Relaxed structures: amorphous SiO2/HfO2 with an oxide layer of 75% Na and 25% Zr

Each slab has the added oxide between SiO2 below and HfO2 above. Learned potentials melted, quenched and relaxed it. DFT then relaxed only its middle, for up to 12 steps.

A slab (Hf24Na6O103Si24Zr2), relaxed in r2SCAN:
159
Lattice="10.5 0 0 0 10.5 0 0 0 29" pbc="T T F"
O 0.847 8.879 5.43
O 0.932 1.259 5.646
O 0.265 6.257 5.757
O 2.784 7.264 5.773
Si 1.23 7.497 6.201
Si 0.783 10.255 6.282
O 1.045 3.868 6.351
O 8.918 4.305 6.419
O 5.348 8.243 6.383
O 4.71 5.647 6.51
Si 4.135 7.156 6.63
Si 10.377 4.962 6.664
Si 1.398 2.364 6.775
O 9.794 10.191 6.878
O 8.168 1.87 7.001
O 2.973 2.084 7.077
O 4.761 0.127 7.167
O 6.418 3.913 7.198
O 2.071 10.156 7.3
Si 7.937 3.423 7.374
O 7.31 9.97 7.383
Si 5.804 9.42 7.451
Si 8.584 0.428 7.625
Si 3.33 0.616 7.706
Si 5.347 4.935 7.826
O 1.03 7.616 7.83
O 0.608 2.029 8.156
O 10.328 5.417 8.226
O 3.703 7.353 8.188
O 4.253 4.157 8.735
O 5.888 6.121 8.848
O 8.192 3.64 8.948
Si 0.256 6.779 8.995
O 5.713 8.797 8.955
O 9.165 0.664 9.147
Si 4.938 7.411 9.245
O 3.46 0.611 9.314
Si 0.955 2.226 9.748
O 9.439 7.411 9.678
Si 8.691 2.23 9.86
O 2.084 3.34 9.878
Si 3.624 3.8 10.15
O 1.403 6.581 10.161
O 10.104 2.811 10.442
Si 2.677 0.039 10.637
O 1.298 0.896 10.584
O 4.535 2.603 10.738
O 4.193 7.372 10.654
O 2.263 8.996 10.742
Si 2.584 7.406 11.039
O 7.694 2.005 11.094
O 3.531 4.937 11.248
Si 8.889 7.661 11.187
Na 10.158 4.907 11.546
O 7.822 6.488 11.535
O 8.527 9.204 11.573
O 3.595 0.468 11.921
Si 4.251 1.959 12.192
O 6.939 4.202 12.302
O 10.057 7.559 12.342
Si 7.152 2.609 12.531
O 2.473 6.921 12.561
O 5.74 1.804 12.855
Si 7.45 5.635 12.903
Si 9.531 9.072 12.95
O 3.192 2.814 13.039
Zr 2.712 4.892 13.102
O 0.26 9.946 13.334
O 0.767 4.734 13.493
O 8.133 2.425 13.77
O 8.82 5.444 13.76
O 6.299 6.303 13.769
Na 1.881 0.845 13.917
Na 5.662 10.16 13.972
Na 1.552 8.204 14.143
O 8.441 8.851 14.161
Si 10.211 5.294 14.638
O 3.66 5.13 14.763
O 3.558 10.058 14.841
Hf 5.262 5.913 15.425
O 0.3 6.597 15.398
O 9.624 0.875 15.678
O 9.979 4.048 15.692
O 4.83 7.852 15.692
O 7.003 0.662 15.756
Zr 8.369 2.401 15.795
Hf 8.547 9.776 15.886
Si 3.691 9.001 16.005
O 6.498 4.414 16.073
O 2.234 8.362 16.4
O 9.869 9.017 17.357
O 4.368 9.649 17.421
O 4.766 5.734 17.55
Hf 0.717 7.371 17.454
O 7.308 9.371 17.466
Na 0.589 0.73 17.614
O 7.161 2.314 17.614
O 9.607 2.492 17.588
O 9.681 5.915 17.649
O 4.657 2.2 17.651
Hf 0.318 4.123 17.727
Hf 6.051 0.547 17.79
Na 5.859 7.768 17.846
Hf 5.791 3.917 17.899
O 1.793 5.588 17.901
O 1.848 2.923 18.103
O 2.132 7.774 18.963
O 2.195 0.421 19.082
Hf 3.283 2.117 19.142
Hf 3.419 6.018 19.09
Hf 8.642 9.22 19.139
Hf 8.549 2.193 19.236
O 7.297 4.314 19.155
Hf 3.331 9.353 19.234
O 7.344 0.505 19.335
Hf 8.556 5.944 19.281
O 7.464 7.538 19.271
O 4.341 4.092 19.548
O 4.741 0.502 19.621
O 9.809 0.579 19.627
O 9.958 4.077 19.62
O 9.993 7.604 19.637
O 4.573 7.593 19.655
O 3.496 2.335 21.286
O 8.743 2.333 21.283
O 3.491 5.826 21.288
O 8.74 5.826 21.29
O 3.494 9.325 21.29
O 8.742 9.323 21.288
O 0.768 2.329 21.483
O 6.02 2.328 21.478
O 0.766 5.828 21.492
O 6.017 5.827 21.485
O 0.768 9.326 21.486
O 6.018 9.326 21.483
Hf 4.906 0.578 21.772
Hf 10.156 0.578 21.77
Hf 4.903 4.077 21.771
Hf 10.153 4.077 21.775
Hf 4.903 7.575 21.772
Hf 10.153 7.577 21.778
Hf 2.241 2.328 22.87
Hf 7.49 2.328 22.867
Hf 2.24 5.826 22.875
Hf 7.488 5.826 22.873
Hf 2.239 9.326 22.873
Hf 7.488 9.326 22.871
O 3.534 0.579 23.242
O 8.782 0.58 23.237
O 3.531 4.077 23.245
O 8.782 4.076 23.247
O 3.531 7.576 23.243
O 8.781 7.577 23.248
O 1.093 0.578 23.296
O 6.343 0.579 23.296
O 1.091 4.076 23.302
O 6.341 4.076 23.296
O 1.091 7.579 23.306
O 6.34 7.578 23.299
